Relaxed structures: P21/m Nb2Se3(10-1) on Pbca HfO2(001)

3 cells of Nb2Se3(10-1) on 2 of HfO2(001), with [101] along [010]; the film is strained by +0.0% and −2.8% in the plane and +1.1% along its normal. The learned potential PET-MAD placed the film on the substrate, for up to three pairs of terminations. DFT then relaxed up to 6 Å on each side of the interface, with the rest of the substrate held and the rest of the film rigid, and the same atoms of each slab alone.

The interface (56 Hf, 24 Nb, 112 O and 36 Se atoms), relaxed in r2SCAN+rVV10:
228
Lattice="0 9.9676 0 -10.074 0 0 0 0 43.2" pbc="T T F"
O -7.454 4.955 6.853
O -2.417 4.955 6.853
O -5.141 9.943 6.855
O -0.104 9.943 6.855
O -9.768 2.807 7.116
O -4.731 2.807 7.116
O -7.86 7.791 7.116
O -2.823 7.791 7.116
Hf -6.286 3.776 7.879
Hf -1.249 3.776 7.879
Hf -6.305 8.76 7.881
Hf -1.268 8.76 7.881
Hf -9.107 1.214 8.055
Hf -4.07 1.214 8.055
Hf -8.519 6.196 8.054
Hf -3.482 6.196 8.054
O -7.177 2.089 8.462
O -2.14 2.089 8.462
O -5.412 7.073 8.461
O -0.374 7.073 8.461
O -9.982 4.8 9.179
O -4.945 4.8 9.179
O -7.644 9.782 9.18
O -2.607 9.782 9.18
O -7.476 4.78 9.358
O -2.439 4.78 9.358
O -5.113 9.766 9.358
O -0.076 9.766 9.358
O -9.649 2.192 9.817
O -4.612 2.192 9.817
O -7.979 7.175 9.816
O -2.942 7.175 9.816
Hf -6.386 1.139 10.331
Hf -1.349 1.139 10.331
Hf -6.202 6.123 10.329
Hf -1.165 6.123 10.329
Hf -8.776 3.841 10.713
Hf -3.739 3.841 10.713
Hf -8.851 8.825 10.714
Hf -3.814 8.825 10.714
O -6.966 2.874 11.209
O -1.929 2.874 11.209
O -5.626 7.86 11.209
O -0.589 7.86 11.209
O -7.599 0.21 11.759
O -2.562 0.21 11.759
O -10.028 5.194 11.759
O -4.991 5.194 11.759
O -5.088 0.265 11.929
O -0.051 0.265 11.929
O -7.502 5.249 11.929
O -2.465 5.249 11.929
O -9.412 2.902 12.509
O -4.375 2.902 12.509
O -8.218 7.885 12.509
O -3.181 7.885 12.509
Hf -6.267 3.836 12.972
Hf -1.23 3.836 12.972
Hf -6.325 8.819 12.972
Hf -1.288 8.819 12.972
Hf -8.786 1.148 13.337
Hf -3.749 1.148 13.337
Hf -8.844 6.132 13.337
Hf -3.807 6.132 13.337
O -6.893 2.082 13.799
O -1.856 2.082 13.799
O -5.699 7.066 13.799
O -0.662 7.066 13.799
O -7.568 4.749 14.397
O -2.531 4.749 14.397
O -10.062 9.733 14.397
O -5.025 9.733 14.397
O -5.049 4.749 14.519
O -0.012 4.749 14.519
O -7.543 9.733 14.519
O -2.506 9.733 14.519
O -9.412 2.082 15.116
O -4.375 2.082 15.116
O -8.218 7.066 15.116
O -3.181 7.066 15.116
Hf -6.267 1.148 15.578
Hf -1.23 1.148 15.578
Hf -6.325 6.132 15.578
Hf -1.288 6.132 15.578
Hf -8.786 3.836 15.944
Hf -3.749 3.836 15.944
Hf -8.844 8.819 15.944
Hf -3.807 8.819 15.944
O -6.893 2.902 16.406
O -1.856 2.902 16.406
O -5.699 7.885 16.406
O -0.662 7.885 16.406
O -7.568 0.234 17.003
O -2.531 0.234 17.003
O -10.062 5.218 17.003
O -5.025 5.218 17.003
O -5.049 0.234 17.126
O -0.012 0.234 17.126
O -7.543 5.218 17.126
O -2.506 5.218 17.126
O -9.412 2.902 17.723
O -4.375 2.902 17.723
O -8.218 7.885 17.723
O -3.181 7.885 17.723
Hf -6.267 3.836 18.185
Hf -1.23 3.836 18.185
Hf -6.325 8.819 18.185
Hf -1.288 8.819 18.185
Hf -8.786 1.148 18.551
Hf -3.749 1.148 18.551
Hf -8.844 6.132 18.551
Hf -3.807 6.132 18.551
O -6.893 2.082 19.013
O -1.856 2.082 19.013
O -5.699 7.066 19.013
O -0.662 7.066 19.013
O -7.608 4.724 19.587
O -2.573 4.719 19.582
O -10.024 9.706 19.608
O -4.994 9.709 19.6
O -0.042 4.762 19.75
O -5.079 4.762 19.753
O -7.514 9.751 19.772
O -2.476 9.752 19.754
O -9.459 2.086 20.333
O -4.424 2.083 20.336
O -8.171 7.096 20.332
O -3.134 7.094 20.312
Hf -6.271 1.138 20.826
Hf -1.224 1.143 20.817
Hf -6.329 6.132 20.806
Hf -1.289 6.134 20.799
Hf -8.875 3.842 21.164
Hf -3.84 3.839 21.171
Hf -8.748 8.845 21.203
Hf -3.727 8.838 21.163
O -7.055 2.837 21.652
O -2.024 2.829 21.666
O -5.546 7.833 21.666
O -0.474 7.809 21.667
O -2.582 5.203 22.137
O -4.987 0.215 22.237
O -7.62 5.204 22.155
O -10.027 0.197 22.256
O -7.518 0.23 22.349
O -2.467 0.204 22.301
O -5.107 5.161 22.301
O -0.059 5.158 22.293
O -2.975 7.888 22.985
O -9.601 2.881 23.056
O -4.614 2.896 23.072
O -7.966 7.923 23.09
Hf -6.556 3.736 23.439
Hf -1.469 3.801 23.455
Hf -1.072 8.715 23.473
Hf -6.017 8.758 23.487
Hf -8.816 6.198 23.622
Hf -3.774 6.174 23.613
Hf -8.879 1.174 23.748
Hf -3.73 1.209 23.667
O -5.412 7.089 24.25
O -0.416 7.067 24.242
O -7.205 2.092 24.331
O -2.108 2.147 24.291
O -7.684 4.956 24.595
O -2.583 4.997 24.58
O -4.747 9.888 24.772
O -0.072 9.932 24.796
Se -2.452 7.795 26.6
Se -4.208 4.602 26.739
Se -0.733 4.564 26.669
Se -9.07 7.744 26.809
Se -5.881 7.783 26.971
Se -9.13 1.633 27.199
Se -2.441 1.589 27.152
Se -7.455 4.525 27.153
Se -5.802 1.609 27.302
Nb -4.143 9.663 27.527
Nb -0.714 9.692 27.454
Nb -7.47 9.693 27.721
Nb -4.003 6.483 28.438
Nb -0.8 6.474 28.36
Nb -2.473 3.935 28.578
Nb -7.632 6.523 28.594
Nb -9.378 3.931 28.657
Nb -5.57 3.889 28.748
Nb -2.442 0.71 29.595
Nb -9.186 0.753 29.695
Nb -5.793 0.732 29.764
Se -4.101 8.788 29.948
Se -0.773 8.791 29.874
Se -7.508 8.83 30.098
Se -9.285 5.835 30.327
Se -5.757 5.888 30.258
Se -2.413 5.858 30.264
Se -0.806 2.705 30.426
Se -7.483 2.702 30.461
Se -4.065 2.687 30.473
Se -9.158 0.565 32.727
Se -5.8 0.565 32.727
Se -2.442 0.565 32.727
Se -7.481 7.429 32.873
Se -4.123 7.429 32.873
Se -0.765 7.429 32.873
Se -9.159 4.5 33.119
Se -5.801 4.5 33.119
Se -2.443 4.5 33.119
Nb -7.481 2.574 33.397
Nb -4.123 2.574 33.397
Nb -0.765 2.574 33.397
Nb -7.485 9.305 34.557
Nb -4.127 9.305 34.557
Nb -0.769 9.305 34.557
Nb -9.161 6.886 34.702
Nb -5.803 6.886 34.702
Nb -2.445 6.886 34.702
Nb -9.158 3.618 35.455
Nb -5.8 3.618 35.455
Nb -2.442 3.618 35.455
Se -7.479 1.751 35.91
Se -4.121 1.751 35.91
Se -0.763 1.751 35.91
Se -7.479 5.49 36.311
Se -4.121 5.49 36.311
Se -0.763 5.49 36.311
Se -9.162 8.742 36.433
Se -5.804 8.742 36.433
Se -2.446 8.742 36.433

The strained slab of P21/m Nb2Se3(10-1) alone (24 Nb and 36 Se atoms), relaxed in r2SCAN+rVV10:
60
Lattice="0 9.9676 0 -10.074 0 0 0 0 23.04" pbc="T T F"
Se -7.468 4.597 6.678
Se -4.11 4.597 6.678
Se -0.752 4.597 6.678
Se -9.147 7.795 6.736
Se -5.789 7.795 6.736
Se -2.431 7.795 6.736
Se -9.147 1.566 7.189
Se -5.789 1.566 7.189
Se -2.431 1.566 7.189
Nb -7.468 9.642 7.633
Nb -4.11 9.642 7.633
Nb -0.752 9.642 7.633
Nb -7.469 6.471 8.396
Nb -4.111 6.471 8.396
Nb -0.753 6.471 8.396
Nb -9.148 3.962 8.548
Nb -5.79 3.962 8.548
Nb -2.432 3.962 8.548
Nb -9.147 0.75 9.699
Nb -5.789 0.75 9.699
Nb -2.431 0.75 9.699
Se -7.468 8.789 10.005
Se -4.11 8.789 10.005
Se -0.752 8.789 10.005
Se -9.147 5.866 10.217
Se -5.789 5.866 10.217
Se -2.431 5.866 10.217
Se -7.468 2.747 10.353
Se -4.11 2.747 10.353
Se -0.752 2.747 10.353
Se -9.146 0.585 12.664
Se -5.788 0.585 12.664
Se -2.43 0.585 12.664
Se -7.47 7.449 12.81
Se -4.112 7.449 12.81
Se -0.754 7.449 12.81
Se -9.147 4.52 13.056
Se -5.789 4.52 13.056
Se -2.431 4.52 13.056
Nb -7.469 2.594 13.334
Nb -4.111 2.594 13.334
Nb -0.753 2.594 13.334
Nb -7.473 9.325 14.494
Nb -4.115 9.325 14.494
Nb -0.757 9.325 14.494
Nb -9.149 6.907 14.639
Nb -5.791 6.907 14.639
Nb -2.433 6.907 14.639
Nb -9.146 3.639 15.392
Nb -5.788 3.639 15.392
Nb -2.43 3.639 15.392
Se -7.468 1.771 15.848
Se -4.11 1.771 15.848
Se -0.752 1.771 15.848
Se -7.467 5.511 16.248
Se -4.109 5.511 16.248
Se -0.751 5.511 16.248
Se -9.15 8.763 16.37
Se -5.792 8.763 16.37
Se -2.434 8.763 16.37
